Relaxed structures from a DFT study of Br on Se's site in free-standing monolayer InSe

They can include metastable forms and reference structures, such as a clean host or a free molecule. Learned potentials proposed many of the starting structures, and made any amorphous part.

A slab (BrIn72Se71, charge -2, net moment 1 μB), relaxed in r2SCAN+rVV10:
144
Lattice="24.0428 0 0 -12.0214 20.8217 0 0 0 21" pbc="T T F"
Se 19.997 2.281 7.025
Se -1.988 5.82 7.031
Se 11.998 2.309 7.15
Se 16.002 2.308 7.128
Se 14.023 5.787 7.14
Se 18.037 5.778 7.123
Se -4.011 9.256 7.141
Se 0.009 9.251 7.136
Se 4.019 9.255 7.145
Se 16.031 9.261 7.149
Se -2.007 12.723 7.148
Se 3.999 16.185 7.144
Se -10.001 19.699 7.141
Se 1.983 19.656 7.146
Se 5.995 19.656 7.133
Se 9.995 19.677 7.07
Se 7.979 2.315 7.191
Se -0.02 2.378 7.178
Se 2.014 5.744 7.204
Se 6.018 5.769 7.164
Se 10.018 5.785 7.16
Se 8.022 9.257 7.164
Se 12.026 9.264 7.158
Se -6.018 12.731 7.167
Se 2.005 12.716 7.154
Se 6.022 12.73 7.16
Se 10.028 12.739 7.162
Se 14.028 12.74 7.167
Se -8.027 16.215 7.189
Se -4.017 16.197 7.166
Se -0.01 16.189 7.159
Se 8.025 16.204 7.155
Se 12.031 16.225 7.167
Se -6.036 19.685 7.2
Se -2.026 19.666 7.174
Se 3.913 2.346 7.308
In 20.052 0.026 8.385
In 18.07 3.435 8.367
In 9.997 3.467 8.435
In 14.017 3.466 8.41
In -3.951 6.901 8.381
In -0.016 6.905 8.404
In 3.995 6.927 8.43
In 8.003 6.934 8.436
In 12.027 6.942 8.425
In 16.05 6.93 8.405
In -5.997 10.405 8.429
In -1.993 10.392 8.412
In 2.003 10.388 8.424
In 6.006 10.41 8.431
In 10.022 10.425 8.432
In 14.035 10.422 8.43
In -8.014 13.903 8.449
In -4.005 13.879 8.433
In -0.002 13.868 8.426
In 4.007 13.876 8.426
In 8.022 13.904 8.435
In 12.027 13.921 8.436
In -2.013 17.349 8.44
In 2.002 17.346 8.423
In 6.01 17.356 8.412
In 10.024 17.429 8.417
In -0.011 20.819 8.43
In 4.006 20.818 8.406
In 3.963 0.014 8.517
In 7.989 0.002 8.466
In 24.012 0.039 8.456
In 5.96 3.469 8.483
In 21.95 3.513 8.457
In -10.028 17.431 8.457
In -6.019 17.369 8.453
In 1.865 3.469 8.715
In 20.062 0.015 11.187
In -0.007 0.607 11.219
In 18.082 3.438 11.155
In 10.021 3.466 11.218
In 14.032 3.464 11.193
In -3.89 6.797 11.167
In 0.02 6.814 11.194
In 3.994 6.894 11.206
In 8.014 6.939 11.22
In 12.038 6.945 11.208
In 16.065 6.927 11.188
In -5.972 10.37 11.213
In -1.981 10.354 11.196
In 2.001 10.358 11.21
In 6.009 10.411 11.216
In 10.028 10.433 11.216
In 14.043 10.424 11.214
In -8.009 13.908 11.233
In -3.994 13.857 11.217
In 0.003 13.852 11.211
In 4.008 13.867 11.21
In 8.036 13.928 11.218
In 12.032 13.937 11.219
In -2.004 17.338 11.225
In 2.01 17.34 11.209
In -6.008 17.35 11.237
In 6.018 17.351 11.195
In -10.046 17.503 11.246
In 10.067 17.506 11.205
In 0.002 20.816 11.215
In 4.017 20.819 11.19
In 3.98 0.005 11.309
In 22.248 3.07 11.281
In 5.992 3.47 11.263
In -4.021 20.819 11.252
In 1.771 3.113 11.642
Se 16.032 2.314 12.447
Se -1.943 5.573 12.426
Se 18.064 5.757 12.43
Se -3.974 9.163 12.441
Se 10.104 19.816 12.438
Se 8.043 2.317 12.512
Se 12.034 2.311 12.483
Se 19.976 2.279 12.514
Se 2.038 5.737 12.469
Se 6.031 5.803 12.513
Se 10.038 5.791 12.484
Se 14.047 5.784 12.466
Se 0.004 9.179 12.459
Se 4.021 9.239 12.481
Se 16.041 9.241 12.476
Se 8.03 9.267 12.484
Se 12.034 9.263 12.482
Se -6.002 12.7 12.482
Se -1.994 12.68 12.478
Se 2.008 12.692 12.476
Se 6.03 12.74 12.479
Se 10.033 12.748 12.488
Se 14.025 12.737 12.491
Se -8.038 16.226 12.488
Se -3.997 16.166 12.499
Se 0.008 16.172 12.482
Se 4.013 16.182 12.479
Se 12.017 16.244 12.483
Se 8.054 16.254 12.459
Se -5.991 19.635 12.536
Se -1.991 19.652 12.497
Se 2.011 19.656 12.476
Se 6.012 19.656 12.454
Se -10.12 19.788 12.509
Se 4.125 2.271 12.636
Br 0.444 2.88 13.975

A slab (BrIn72Se71, charge -2, net moment 1 μB), relaxed in r2SCAN+rVV10:
144
Lattice="24.0428 0 0 -12.0214 20.8217 0 0 0 21" pbc="T T F"
Se 2.004 5.837 6.938
Se 4.026 2.276 7.023
Se 20.026 2.279 7.042
Se -2.002 5.826 6.95
Se 0.013 2.338 7.15
Se 8.017 2.31 7.098
Se 12.022 2.313 7.097
Se 16.029 2.309 7.104
Se 6.01 5.778 7.078
Se 10.02 5.786 7.093
Se 14.025 5.785 7.096
Se 18.035 5.775 7.084
Se -4.02 9.262 7.084
Se 0 9.278 7.06
Se 4.023 9.269 7.08
Se 8.021 9.263 7.097
Se 12.022 9.264 7.108
Se 16.024 9.261 7.1
Se -6.024 12.738 7.116
Se -2.01 12.739 7.089
Se 2.011 12.741 7.09
Se 6.027 12.745 7.115
Se 10.024 12.744 7.13
Se 14.019 12.743 7.13
Se -8.036 16.223 7.138
Se -4.02 16.202 7.118
Se 0.001 16.2 7.108
Se 4.022 16.206 7.122
Se 8.041 16.231 7.148
Se 12.019 16.225 7.145
Se -6.029 19.666 7.123
Se -2.006 19.663 7.104
Se 2.008 19.664 7.107
Se 6.034 19.67 7.133
Se -10.093 19.736 7.276
Se 10.103 19.747 7.292
In 5.959 3.445 8.347
In -3.953 6.908 8.324
In 0.003 6.906 8.276
In 3.955 6.912 8.316
In -2.002 10.406 8.346
In 2.003 10.407 8.345
In 4 0.046 8.433
In 7.999 0 8.379
In 12.021 0 8.374
In 16.045 0 8.385
In 20.047 0.048 8.448
In 18.085 3.445 8.358
In -2.034 3.534 8.396
In 2.06 3.544 8.392
In 10.01 3.466 8.369
In 14.033 3.465 8.372
In 7.997 6.934 8.358
In 12.022 6.94 8.371
In 16.048 6.932 8.362
In -6.006 10.41 8.375
In 6.009 10.416 8.372
In 10.015 10.42 8.383
In 14.029 10.419 8.384
In -8.019 13.91 8.401
In -4.009 13.885 8.381
In 0 13.877 8.369
In 4.01 13.886 8.382
In 8.022 13.914 8.403
In 12.021 13.92 8.41
In -10.034 17.396 8.449
In -6.024 17.37 8.406
In -2.009 17.354 8.382
In 2.009 17.355 8.385
In 6.025 17.373 8.413
In 10.04 17.405 8.458
In 0.015 0.199 8.725
In 5.917 3.436 11.134
In 18.113 3.434 11.145
In -3.917 6.826 11.113
In 0.001 6.844 11.076
In 3.924 6.839 11.105
In 7.988 6.925 11.14
In 16.056 6.924 11.144
In -1.997 10.372 11.128
In 1.996 10.372 11.128
In 3.977 0.03 11.223
In 7.997 -0.001 11.164
In 20.049 0.028 11.239
In -1.69 3.183 11.205
In 1.685 3.226 11.212
In 9.999 3.462 11.152
In 14.036 3.461 11.154
In 12.021 6.935 11.155
In -5.986 10.377 11.159
In 5.989 10.384 11.156
In 10.011 10.413 11.167
In 14.033 10.412 11.168
In -8.011 13.898 11.186
In -4.002 13.867 11.165
In -0.002 13.859 11.154
In 4.001 13.867 11.166
In 8.012 13.9 11.188
In 12.021 13.918 11.196
In -2.009 17.347 11.167
In 2.004 17.346 11.169
In -10.041 17.426 11.226
In -6.023 17.363 11.192
In 6.018 17.362 11.198
In 10.041 17.427 11.236
In -0.004 20.819 11.159
In 4.014 20.82 11.171
In -0.034 0.583 11.609
Se 7.99 2.323 12.409
Se 12.016 2.316 12.425
Se 16.04 2.321 12.418
Se -1.941 5.648 12.373
Se 1.954 5.679 12.383
Se 5.982 5.772 12.386
Se 10.008 5.784 12.418
Se 14.033 5.784 12.42
Se 18.061 5.772 12.394
Se -3.983 9.184 12.388
Se -0.001 9.186 12.365
Se 3.988 9.193 12.386
Se 8.007 9.24 12.426
Se 12.021 9.25 12.432
Se 16.036 9.239 12.429
Se -6.002 12.699 12.433
Se -2 12.689 12.422
Se 1.997 12.689 12.421
Se 6.003 12.703 12.435
Se 10.016 12.721 12.449
Se 14.027 12.72 12.448
Se -4.003 16.179 12.442
Se -0.003 16.175 12.431
Se 3.998 16.177 12.445
Se -2.004 19.662 12.434
Se 1.993 19.661 12.437
Se 3.965 2.338 12.466
Se 20.062 2.337 12.479
Se -8.017 16.199 12.467
Se 8.015 16.199 12.472
Se 12.023 16.199 12.501
Se -10.029 19.705 12.482
Se -5.998 19.665 12.462
Se 5.982 19.661 12.474
Se 10.005 19.701 12.512
Br 0.072 1.617 14.062

A slab (BrIn72Se71, charge -2, net moment 1 μB), relaxed in r2SCAN+rVV10:
144
Lattice="24.0428 0 0 -12.0214 20.8217 0 0 0 21" pbc="T T F"
Se -0.192 2.201 7.523
Se 19.941 2.293 7.87
Se -1.997 5.809 7.924
Se 18.014 5.79 7.939
Se 12.019 16.173 7.938
Se 5.959 19.633 7.919
Se 9.955 19.591 7.87
Se -9.99 19.655 7.922
Se 3.976 2.333 7.971
Se 7.967 2.334 8.023
Se 11.982 2.32 8.011
Se 15.982 2.31 7.95
Se 2.006 5.744 7.972
Se 9.992 5.776 8.036
Se 14.004 5.785 7.984
Se 4.003 9.196 8.027
Se 7.996 9.233 8.037
Se 12.007 9.244 8.001
Se -4.004 9.258 7.957
Se 0.014 9.259 7.996
Se 16.022 9.255 7.971
Se -6.009 12.722 7.97
Se -2.004 12.721 7.971
Se 2.002 12.699 8.006
Se 5.997 12.683 8.012
Se 10.009 12.702 7.984
Se 14.024 12.715 7.971
Se -8.007 16.191 7.956
Se -4.008 16.193 7.97
Se -0.01 16.186 7.979
Se 3.986 16.168 7.973
Se 7.989 16.152 7.95
Se -5.998 19.671 7.993
Se -2.023 19.672 8.004
Se 1.972 19.657 7.973
Se 5.981 5.765 8.125
In 23.998 0.051 8.999
In 22.063 3.401 9
In 7.983 20.802 9.143
In 4.004 0.053 9.229
In 1.697 3.291 9.228
In 17.998 3.469 9.201
In 0.046 6.908 9.232
In 16.021 6.937 9.239
In 20.038 6.93 9.21
In -6.005 10.405 9.24
In -1.994 10.403 9.246
In -8.014 13.885 9.239
In -4.003 13.881 9.244
In 12.016 13.874 9.239
In 1.993 17.343 9.249
In 5.996 17.333 9.223
In 10.001 17.319 9.2
In -6.011 17.36 9.245
In 14.019 17.355 9.208
In 3.986 20.815 9.223
In 8 0.039 9.287
In 12.003 0 9.269
In 9.958 3.453 9.302
In 13.999 3.469 9.257
In 7.995 6.927 9.339
In 12.004 6.93 9.282
In 2.033 10.375 9.29
In 5.967 10.364 9.304
In 10.001 10.398 9.282
In 14.019 10.405 9.255
In -0.002 13.87 9.257
In 4 13.862 9.271
In 8.001 13.856 9.257
In -2.012 17.351 9.256
In 5.888 3.451 9.401
In 3.93 6.835 9.405
In 3.063 4.083 11.549
In -2.018 3.502 11.802
In -11.998 20.791 11.801
In 20.041 0.002 11.929
In 16.039 0.001 12.011
In 4.028 0.087 12.018
In 14.05 3.47 12.042
In 18.044 3.475 11.986
In -3.988 6.935 11.996
In 0.087 6.913 12.02
In 16.041 6.939 12.028
In -5.996 10.405 12.029
In -1.986 10.409 12.031
In 14.031 10.413 12.042
In -8.009 13.893 12.028
In -4.001 13.883 12.032
In -0.001 13.884 12.043
In 8.028 13.9 12.042
In 12.028 13.89 12.027
In -2 17.347 12.043
In -10.011 17.368 11.994
In -6.002 17.366 12.029
In 2.007 17.352 12.037
In 6.018 17.357 12.011
In 10.03 17.357 11.985
In 8.028 0.016 12.083
In 12.029 -0.001 12.057
In 10.037 3.457 12.094
In 8.026 6.946 12.12
In 12.028 6.937 12.069
In 2.026 10.413 12.086
In 6.01 10.432 12.096
In 10.02 10.416 12.07
In 4.011 13.886 12.058
In 6.115 3.408 12.184
In 4.007 7.062 12.188
Br 0.007 2.315 13.136
Se 20.098 2.322 13.185
Se -1.978 5.72 13.207
Se -10.058 19.715 13.207
Se 10.059 19.712 13.184
Se 12.074 2.308 13.338
Se 16.07 2.311 13.294
Se 14.053 5.783 13.323
Se 18.055 5.776 13.282
Se -3.994 9.235 13.297
Se -0.008 9.245 13.308
Se 12.037 9.261 13.334
Se 16.042 9.253 13.307
Se -6.009 12.723 13.301
Se -2.007 12.723 13.314
Se 10.033 12.747 13.323
Se 14.032 12.734 13.306
Se 1.997 12.751 13.335
Se 6.034 12.771 13.339
Se -8.022 16.213 13.295
Se -4.009 16.191 13.313
Se 0.006 16.197 13.319
Se 4.022 16.215 13.311
Se 8.035 16.23 13.293
Se 12.028 16.216 13.281
Se -1.983 19.645 13.333
Se -6.021 19.661 13.306
Se 2.03 19.666 13.311
Se 6.044 19.683 13.265
Se 4.042 2.283 13.405
Se 1.996 5.828 13.409
Se 6.038 5.797 13.385
Se 10.052 5.779 13.37
Se 8.029 9.283 13.371
Se 8.144 2.26 13.474
Se 4.027 9.393 13.477

A slab (BrIn72Se71, net moment 1 μB), relaxed in HSE06:
144
Lattice="24.2335 0 0 -12.1167 20.9868 0 0 0 21" pbc="T T F"
Se 0.021 2.347 7.588
Se 8.083 2.334 7.649
Se 12.116 2.328 7.647
Se 16.147 2.324 7.644
Se 20.161 2.295 7.592
Se 6.078 5.841 7.642
Se 10.11 5.835 7.65
Se 14.142 5.83 7.646
Se 18.178 5.822 7.634
Se -2.005 5.869 7.585
Se -4.039 9.327 7.647
Se 0.008 9.331 7.641
Se 4.044 9.331 7.649
Se 6.056 12.828 7.649
Se 10.101 12.832 7.648
Se -8.08 16.325 7.65
Se 4.023 16.313 7.649
Se 8.068 16.321 7.647
Se 12.111 16.33 7.638
Se -10.061 19.817 7.597
Se -6.053 19.826 7.643
Se 2.002 19.812 7.648
Se 6.033 19.806 7.642
Se 10.054 19.813 7.603
Se 4.031 2.356 7.694
Se 2.037 5.811 7.692
Se 8.088 9.337 7.65
Se 12.126 9.334 7.651
Se 16.162 9.329 7.652
Se -6.061 12.824 7.659
Se -2.024 12.823 7.65
Se 2.015 12.82 7.656
Se 14.14 12.831 7.654
Se -4.044 16.321 7.651
Se -0.011 16.317 7.654
Se -2.027 19.819 7.656
In 22.193 3.505 8.793
In 12.112 20.977 8.804
In 8.075 0.003 8.908
In 12.109 -0.001 8.906
In 1.978 3.475 8.929
In 6.08 3.518 8.905
In 10.105 3.502 8.901
In 14.136 3.498 8.899
In 18.178 3.487 8.882
In -4.028 6.983 8.883
In -0.003 7.002 8.891
In 4.067 7.005 8.906
In 8.095 7.006 8.903
In 12.13 7.001 8.903
In 16.166 6.993 8.897
In -6.052 10.491 8.91
In -2.017 10.489 8.899
In 2.021 10.489 8.908
In 6.066 10.498 8.902
In 10.109 10.502 8.904
In 14.145 10.499 8.906
In -8.077 13.998 8.911
In -4.041 13.99 8.907
In -0.007 13.986 8.908
In 4.034 13.986 8.907
In 8.078 13.992 8.902
In 12.119 14.002 8.9
In -10.103 17.504 8.888
In -6.061 17.493 8.901
In -2.027 17.486 8.908
In 2.008 17.482 8.906
In 6.043 17.479 8.899
In 10.091 17.498 8.888
In -8.073 20.983 8.896
In 4.022 20.978 8.898
In 8.055 20.976 8.892
In 24.047 0.15 11.623
In 22.247 3.255 11.613
In 4.007 0.012 11.691
In 8.061 0.003 11.708
In 6.126 3.524 11.701
In 10.121 3.503 11.7
In 14.142 3.496 11.698
In 18.179 3.483 11.684
In 2.16 3.576 11.745
In -3.996 6.927 11.682
In -0.007 6.959 11.687
In 4.094 7.038 11.701
In 8.107 7.012 11.702
In 12.137 7.003 11.702
In 16.174 6.991 11.697
In -6.042 10.477 11.71
In -2.018 10.475 11.698
In 2.013 10.476 11.708
In 6.074 10.511 11.702
In 10.114 10.507 11.703
In 14.149 10.501 11.706
In -8.083 14.012 11.711
In -4.044 13.987 11.707
In -0.011 13.981 11.707
In 4.029 13.98 11.706
In 8.08 13.998 11.701
In 12.122 14.009 11.7
In -6.072 17.499 11.7
In -2.033 17.484 11.707
In 2.004 17.48 11.705
In 6.038 17.473 11.697
In 10.088 17.502 11.689
In -10.133 17.557 11.687
In -0.014 20.984 11.705
In 4.014 20.977 11.696
In 8.033 20.963 11.696
Se 16.157 2.323 12.945
Se -1.982 5.658 12.861
Se 18.193 5.81 12.939
Se -4.02 9.274 12.938
Se -0.007 9.291 12.95
Se 8.071 16.33 12.948
Se 12.11 16.348 12.944
Se -8.112 16.364 12.941
Se -10.222 19.934 12.867
Se 4.121 2.342 12.962
Se 8.11 2.335 12.966
Se 12.127 2.33 12.959
Se 20.176 2.297 12.958
Se 6.092 5.849 12.965
Se 10.118 5.835 12.955
Se 14.152 5.829 12.952
Se 2.067 5.892 12.962
Se 8.093 9.342 12.956
Se 12.129 9.334 12.957
Se 16.164 9.32 12.957
Se 4.057 9.352 12.966
Se -6.063 12.821 12.956
Se -2.028 12.807 12.957
Se 2.009 12.81 12.958
Se 6.062 12.835 12.96
Se 10.104 12.839 12.954
Se 14.135 12.836 12.958
Se -4.057 16.323 12.958
Se -0.015 16.314 12.96
Se 4.022 16.31 12.959
Se -6.09 19.832 12.953
Se -2.036 19.819 12.958
Se 2 19.812 12.958
Se 6.022 19.8 12.954
Se 10.058 19.827 12.96
Br 0.324 2.499 13.415

A slab (BrIn72Se71, net moment 1 μB), relaxed in HSE06:
144
Lattice="24.2335 0 0 -12.1167 20.9868 0 0 0 21" pbc="T T F"
Se -0.077 2.287 7.727
Se 4.076 2.326 7.838
Se 20.148 2.321 7.841
Se 2.033 5.864 7.838
Se 10.064 19.786 7.841
Se 8.074 2.34 7.91
Se 12.108 2.335 7.902
Se 16.138 2.331 7.881
Se 10.092 5.831 7.916
Se 14.131 5.832 7.895
Se 18.17 5.835 7.881
Se -2.017 5.853 7.862
Se -4.037 9.334 7.884
Se 0.007 9.336 7.901
Se 4.044 9.32 7.91
Se 8.076 9.322 7.916
Se 12.116 9.327 7.901
Se 16.156 9.331 7.89
Se -6.055 12.827 7.891
Se -2.017 12.829 7.889
Se 2.021 12.822 7.901
Se 6.057 12.816 7.902
Se 10.097 12.819 7.895
Se 14.139 12.824 7.89
Se -8.071 16.321 7.884
Se -4.034 16.324 7.889
Se -0.001 16.322 7.894
Se 4.032 16.316 7.89
Se 8.068 16.308 7.881
Se 12.118 16.316 7.881
Se -10.076 19.811 7.862
Se -6.048 19.822 7.901
Se -2.021 19.824 7.901
Se 2.01 19.819 7.89
Se 6.038 19.809 7.873
Se 6.052 5.826 7.957
In 1.963 3.465 9.009
In 22.202 3.484 9.012
In 12.099 20.983 9.012
In 4.047 0.027 9.126
In 16.144 -0.001 9.135
In 14.125 3.5 9.147
In 18.153 3.501 9.126
In -4.042 7.002 9.129
In 0.027 6.989 9.126
In 16.151 7 9.142
In -6.056 10.496 9.142
In -2.016 10.498 9.144
In 14.136 10.493 9.148
In -8.075 13.992 9.142
In -4.034 13.994 9.144
In 0.002 13.991 9.149
In 8.075 13.98 9.147
In 12.118 13.985 9.142
In -10.093 17.483 9.129
In -6.052 17.49 9.143
In -2.019 17.491 9.149
In 2.016 17.487 9.146
In 6.052 17.479 9.135
In 10.089 17.468 9.126
In 8.062 20.978 9.101
In 8.082 0.017 9.159
In 12.112 0.003 9.153
In 6.029 3.491 9.204
In 10.085 3.495 9.165
In 4.019 6.974 9.204
In 8.078 6.996 9.184
In 12.113 6.996 9.158
In 2.036 10.489 9.159
In 6.05 10.484 9.165
In 10.096 10.49 9.158
In 4.039 13.986 9.153
In 2.792 3.944 11.621
In 22.095 3.563 11.808
In 12.114 20.851 11.808
In 4.052 0.036 11.928
In 16.155 0 11.934
In 14.141 3.501 11.946
In 18.159 3.503 11.926
In -4.041 7.006 11.93
In 0.038 6.989 11.928
In 16.157 7 11.941
In -6.054 10.495 11.942
In -2.012 10.5 11.94
In 14.141 10.496 11.947
In -8.074 13.994 11.942
In -4.032 13.995 11.943
In 0.003 13.994 11.948
In 8.083 13.993 11.946
In 12.121 13.99 11.941
In -10.089 17.482 11.93
In -6.049 17.492 11.94
In -2.016 17.49 11.948
In 2.021 17.49 11.945
In 6.058 17.488 11.934
In 10.094 17.472 11.926
In 8.074 20.984 11.899
In 8.088 0.011 11.96
In 12.121 0.002 11.952
In 6.093 3.492 12.007
In 10.113 3.498 11.965
In 4.052 7.029 12.007
In 8.096 7.006 11.981
In 12.124 6.999 11.957
In 2.034 10.497 11.96
In 6.066 10.507 11.965
In 10.104 10.498 11.957
In 4.042 13.994 11.952
Br -0.019 2.321 12.984
Se 12.139 2.33 13.211
Se 16.165 2.33 13.194
Se 20.205 2.332 13.157
Se -2.01 5.806 13.158
Se 6.086 5.846 13.241
Se 10.12 5.831 13.223
Se 14.15 5.831 13.204
Se 18.183 5.829 13.186
Se -4.033 9.324 13.193
Se -0.003 9.324 13.187
Se 8.09 9.346 13.223
Se 12.127 9.333 13.208
Se 16.163 9.329 13.198
Se -6.055 12.827 13.195
Se -2.018 12.827 13.201
Se 2.02 12.835 13.207
Se 6.068 12.845 13.211
Se 10.105 12.836 13.204
Se 14.141 12.83 13.198
Se -8.077 16.33 13.193
Se -4.036 16.323 13.201
Se 0.004 16.325 13.201
Se 4.045 16.332 13.199
Se 8.081 16.332 13.194
Se 12.12 16.33 13.186
Se -10.113 19.841 13.158
Se -6.063 19.82 13.187
Se -2.011 19.816 13.207
Se 2.03 19.822 13.199
Se 6.071 19.828 13.178
Se 10.103 19.829 13.157
Se 4.072 2.293 13.273
Se 8.13 2.32 13.251
Se 2.003 5.878 13.273
Se 4.055 9.379 13.251

A slab (BrIn72Se71, charge -1), relaxed in HSE06:
144
Lattice="24.2335 0 0 -12.1167 20.9868 0 0 0 21" pbc="T T F"
Se 0 2.332 7.832
Se 4.076 2.319 7.822
Se 20.157 2.319 7.821
Se -2.027 5.869 7.822
Se 2.027 5.869 7.822
Se -10.068 19.796 7.822
Se 10.067 19.795 7.822
Se 8.089 2.331 7.859
Se 12.117 2.33 7.862
Se 16.144 2.331 7.858
Se 6.067 5.835 7.859
Se 10.101 5.831 7.863
Se 14.133 5.831 7.862
Se 18.167 5.835 7.859
Se -4.043 9.338 7.858
Se 0 9.347 7.852
Se 4.043 9.338 7.859
Se 8.08 9.33 7.863
Se 12.117 9.328 7.864
Se 16.153 9.33 7.862
Se -6.057 12.827 7.862
Se -2.02 12.832 7.86
Se 2.019 12.832 7.86
Se 6.056 12.827 7.862
Se 10.096 12.822 7.863
Se 14.137 12.822 7.862
Se -8.071 16.315 7.859
Se -4.034 16.32 7.86
Se 0 16.323 7.86
Se 4.033 16.32 7.86
Se 8.071 16.315 7.859
Se 12.116 16.314 7.86
Se -6.042 19.811 7.852
Se -2.014 19.818 7.859
Se 2.014 19.818 7.859
Se 6.041 19.811 7.851
In 2.048 3.515 8.997
In 22.185 3.515 8.997
In 12.116 20.954 8.998
In 8.088 -0.002 9.111
In 12.117 -0.001 9.117
In 16.145 -0.002 9.111
In 6.078 3.502 9.105
In 10.104 3.501 9.117
In 14.129 3.501 9.117
In 18.156 3.502 9.105
In 0 7.015 9.083
In 4.052 7.011 9.105
In 8.088 7.002 9.116
In 12.117 6.998 9.119
In 16.145 7.002 9.116
In 20.181 7.011 9.105
In -2.023 10.504 9.112
In 2.023 10.504 9.112
In 6.064 10.499 9.117
In 10.099 10.493 9.119
In 14.134 10.493 9.119
In 18.169 10.499 9.117
In -4.038 13.992 9.117
In 0 13.995 9.116
In 4.038 13.992 9.117
In 8.076 13.984 9.117
In 12.117 13.98 9.116
In 16.157 13.984 9.117
In -6.051 17.481 9.111
In -2.017 17.488 9.116
In 2.017 17.488 9.116
In 6.051 17.481 9.111
In 10.091 17.47 9.106
In 14.142 17.47 9.105
In -8.062 20.977 9.083
In 8.061 20.978 9.082
In 2.208 3.607 11.8
In 22.025 3.607 11.8
In 12.117 20.769 11.801
In 12.117 -0.001 11.921
In 6.096 3.502 11.914
In 10.106 3.5 11.922
In 14.127 3.5 11.921
In 18.137 3.502 11.914
In 0 7.008 11.887
In 4.061 7.027 11.914
In 8.089 7.002 11.92
In 12.117 6.999 11.923
In 16.144 7.002 11.919
In 20.172 7.027 11.914
In -2.021 10.502 11.915
In 2.021 10.502 11.916
In 6.065 10.5 11.922
In 10.1 10.492 11.923
In 14.134 10.492 11.923
In 18.168 10.5 11.921
In -8.075 13.983 11.921
In -4.038 13.992 11.921
In 0 13.995 11.919
In 4.038 13.992 11.921
In 8.075 13.983 11.922
In 12.117 13.979 11.92
In -6.052 17.484 11.915
In -2.017 17.488 11.919
In 2.017 17.488 11.919
In 6.052 17.484 11.915
In 10.082 17.455 11.915
In 14.152 17.455 11.914
In -8.067 20.981 11.886
In -4.031 20.984 11.915
In 4.031 20.984 11.915
In 8.067 20.981 11.886
Br 0 2.333 13.024
Se 4.045 2.329 13.158
Se 8.088 2.327 13.178
Se 12.117 2.329 13.179
Se 16.146 2.327 13.177
Se 20.189 2.329 13.158
Se -2.02 5.837 13.158
Se 2.02 5.837 13.158
Se 6.061 5.832 13.167
Se 10.099 5.83 13.177
Se 14.135 5.83 13.177
Se 18.172 5.832 13.167
Se -4.04 9.339 13.177
Se 0 9.32 13.161
Se 4.039 9.339 13.178
Se 8.079 9.329 13.177
Se 12.117 9.328 13.179
Se 16.155 9.329 13.177
Se -6.056 12.827 13.179
Se -2.018 12.827 13.175
Se 2.017 12.827 13.175
Se 6.056 12.827 13.179
Se 10.097 12.824 13.177
Se 14.137 12.824 13.177
Se -8.068 16.317 13.178
Se -4.037 16.324 13.174
Se 0 16.324 13.175
Se 4.037 16.324 13.174
Se 8.068 16.317 13.178
Se 12.117 16.32 13.167
Se -10.091 19.818 13.158
Se -6.065 19.825 13.161
Se -2.019 19.819 13.174
Se 2.019 19.819 13.174
Se 6.066 19.825 13.16
Se 10.092 19.818 13.157
